Relaxed structures: Pm-3m PrCd(100) on Fm-3m NbN(100)

5 cells of PrCd(100) on 8 of NbN(100), with [02-1] along [001]; the film is strained by +2.3% and +2.3% in the plane and −4.9% along its normal. The learned potential PET-MAD placed the film on the substrate, for up to three pairs of terminations. DFT then relaxed up to 6 Å on each side of the interface, with the rest of the substrate held and the rest of the film rigid, and the same atoms of each slab alone.

The strained slab of Pm-3m PrCd(100) alone (15 Cd and 15 Pr atoms), relaxed in r2SCAN+rVV10:
30
Lattice="6.2286 6.2286 0 -6.2286 6.2286 0 0 0 22.4" pbc="T T F"
Pr 0.402 3.996 6.725
Pr -3.333 5.242 6.726
Pr 5.387 6.488 6.726
Pr 1.65 7.733 6.724
Pr -2.088 8.979 6.725
Cd -2.088 2.751 8.417
Cd 2.895 5.242 8.415
Cd -0.842 6.488 8.415
Cd -4.578 7.734 8.416
Cd 0.404 10.224 8.416
Pr 0.404 3.997 10.298
Pr -3.334 5.243 10.298
Pr 5.386 6.488 10.298
Pr 1.649 7.734 10.298
Pr -2.087 8.98 10.299
Cd -2.088 2.752 12.132
Cd 2.895 5.243 12.132
Cd -0.842 6.489 12.132
Cd -4.579 7.735 12.132
Cd 0.404 10.226 12.132
Pr 0.4 3.988 14.066
Pr -3.337 5.234 14.066
Pr 5.383 6.479 14.066
Pr 1.646 7.725 14.066
Pr -2.091 8.971 14.066
Cd -2.088 2.741 15.852
Cd 2.894 5.232 15.852
Cd -0.843 6.478 15.852
Cd -4.58 7.724 15.852
Cd 0.403 10.215 15.852

The interface (15 Cd, 48 N, 48 Nb and 15 Pr atoms), relaxed in r2SCAN+rVV10:
126
Lattice="6.2286 6.2286 0 -6.2286 6.2286 0 0 0 35.84" pbc="T T F"
N -3.106 3.116 6.674
N 0.008 3.116 6.674
N -6.221 6.23 6.674
N -3.106 6.23 6.674
N 0.008 6.23 6.674
N 3.122 6.23 6.674
N -3.106 9.345 6.674
N 0.008 9.345 6.674
Nb -1.551 1.558 6.95
Nb -4.666 4.672 6.95
Nb -1.551 4.672 6.95
Nb 1.563 4.672 6.95
Nb -4.666 7.786 6.95
Nb -1.551 7.786 6.95
Nb 1.563 7.786 6.95
Nb -1.551 10.9 6.95
Nb 0.001 0.001 8.872
Nb -3.113 3.116 8.872
Nb 0.001 3.116 8.872
Nb 3.115 3.116 8.872
Nb -3.113 6.23 8.872
Nb 0.001 6.23 8.872
Nb 3.115 6.23 8.872
Nb 0.001 9.344 8.872
N -1.556 1.559 9.06
N 1.558 1.559 9.06
N -4.67 4.673 9.06
N -1.556 4.673 9.06
N 1.558 4.673 9.06
N 4.673 4.673 9.06
N -1.556 7.788 9.06
N 1.558 7.788 9.06
N 0 0 11.226
Nb -1.557 1.557 11.226
Nb 1.557 1.557 11.226
N -3.114 3.114 11.226
N 0 3.114 11.226
N 3.114 3.114 11.226
Nb -4.671 4.671 11.226
Nb -1.557 4.671 11.226
Nb 1.557 4.671 11.226
Nb 4.671 4.671 11.226
N -3.114 6.229 11.226
N 0 6.229 11.226
N 3.114 6.229 11.226
Nb -1.557 7.786 11.226
Nb 1.557 7.786 11.226
N 0 9.343 11.226
N 1.575 4.485 13.347
N 1.358 10.905 13.345
Nb -0.018 0.196 13.382
Nb 0.004 2.917 13.379
Nb -3.126 3.296 13.386
Nb -3.109 6.028 13.393
Nb 0.169 6.208 13.389
Nb 2.95 6.245 13.394
N -1.544 7.593 13.446
N -4.481 7.774 13.353
N 1.536 7.965 13.354
Nb -2.892 9.325 13.361
Nb -0.225 9.347 13.361
N -1.404 4.655 13.492
N 4.653 4.845 13.463
N 4.509 7.796 13.499
Nb 1.408 1.551 15.51
Nb -4.531 4.678 15.496
Nb 1.595 4.788 15.511
Nb 1.521 7.667 15.521
N 3.03 3.096 15.557
N 0.003 3.226 15.558
N -0.082 6.184 15.579
N -3.125 6.339 15.596
N 3.195 6.266 15.616
N 3.108 9.235 15.586
N 0.09 9.368 15.553
N 0.007 12.349 15.583
Nb -1.535 7.835 15.683
Nb -1.569 10.86 15.713
Nb -1.476 1.556 15.766
Nb -1.631 4.676 15.752
N 1.543 4.679 17.639
N -4.67 7.773 17.642
N 1.552 7.777 17.642
Nb -0.073 0.077 17.738
Nb -0.11 3.087 17.697
Nb -3 3.188 17.74
Nb -3.048 6.107 17.745
Nb -0.081 6.301 17.706
Nb -0.09 9.342 17.684
Nb -3.013 9.387 17.692
N 1.55 10.903 17.659
Nb 3.18 6.114 17.765
N -1.609 7.783 17.95
N -1.505 10.905 18.007
N -1.468 4.688 18.136
N 4.598 7.774 18.114
Cd 1.213 2.265 20.057
Cd 1.452 6.745 20.24
Cd 2.106 9.884 20.335
Cd -2.174 7.821 20.374
Cd -0.625 10.972 20.388
Pr -1.111 4.764 20.82
Pr 4.457 7.709 20.818
Pr 2.728 4.23 21.837
Pr -4.525 6.248 22.099
Pr 0.167 8.644 22.338
Cd -3.129 3.688 23.49
Cd 0.128 2.667 23.57
Cd 5.168 5.348 23.658
Cd 1.701 6.383 23.838
Cd -2.305 7.635 23.867
Pr 2.792 3.916 25.579
Pr -0.945 5.162 25.579
Pr -4.683 6.408 25.579
Pr 4.037 7.654 25.579
Pr 0.3 8.899 25.579
Cd 0.302 2.668 27.544
Cd -3.435 3.914 27.544
Cd 1.548 6.405 27.544
Cd -2.189 7.651 27.544
Cd -0.943 11.388 27.544
Pr 2.793 3.908 29.243
Pr -0.944 5.154 29.243
Pr -4.681 6.399 29.243
Pr 4.039 7.645 29.243
Pr 0.301 8.891 29.243

The strained slab of Pm-3m PrCd(100) alone (15 Cd and 15 Pr atoms), relaxed in r2SCAN+rVV10:
30
Lattice="6.2286 6.2286 0 -6.2286 6.2286 0 0 0 22.4" pbc="T T F"
Cd 0.266 2.799 6.605
Cd -3.471 4.044 6.606
Cd 5.249 5.29 6.606
Cd 1.512 6.536 6.605
Cd -2.226 7.782 6.605
Pr 2.757 4.044 8.37
Pr -0.98 5.29 8.37
Pr -4.717 6.536 8.37
Pr 4.003 7.781 8.37
Pr 0.266 9.027 8.37
Cd 0.266 2.8 10.334
Cd -3.472 4.045 10.334
Cd 5.248 5.291 10.334
Cd 1.511 6.537 10.334
Cd -2.226 7.783 10.334
Pr 2.756 4.046 12.172
Pr -0.981 5.292 12.172
Pr -4.718 6.538 12.172
Pr 4.002 7.784 12.172
Pr 0.264 9.029 12.172
Cd 0.267 2.798 14.137
Cd -3.471 4.044 14.137
Cd 5.249 5.29 14.137
Cd 1.512 6.535 14.137
Cd -2.225 7.781 14.137
Pr 2.757 4.038 15.836
Pr -0.98 5.284 15.836
Pr -4.717 6.529 15.836
Pr 4.003 7.775 15.836
Pr 0.266 9.021 15.836
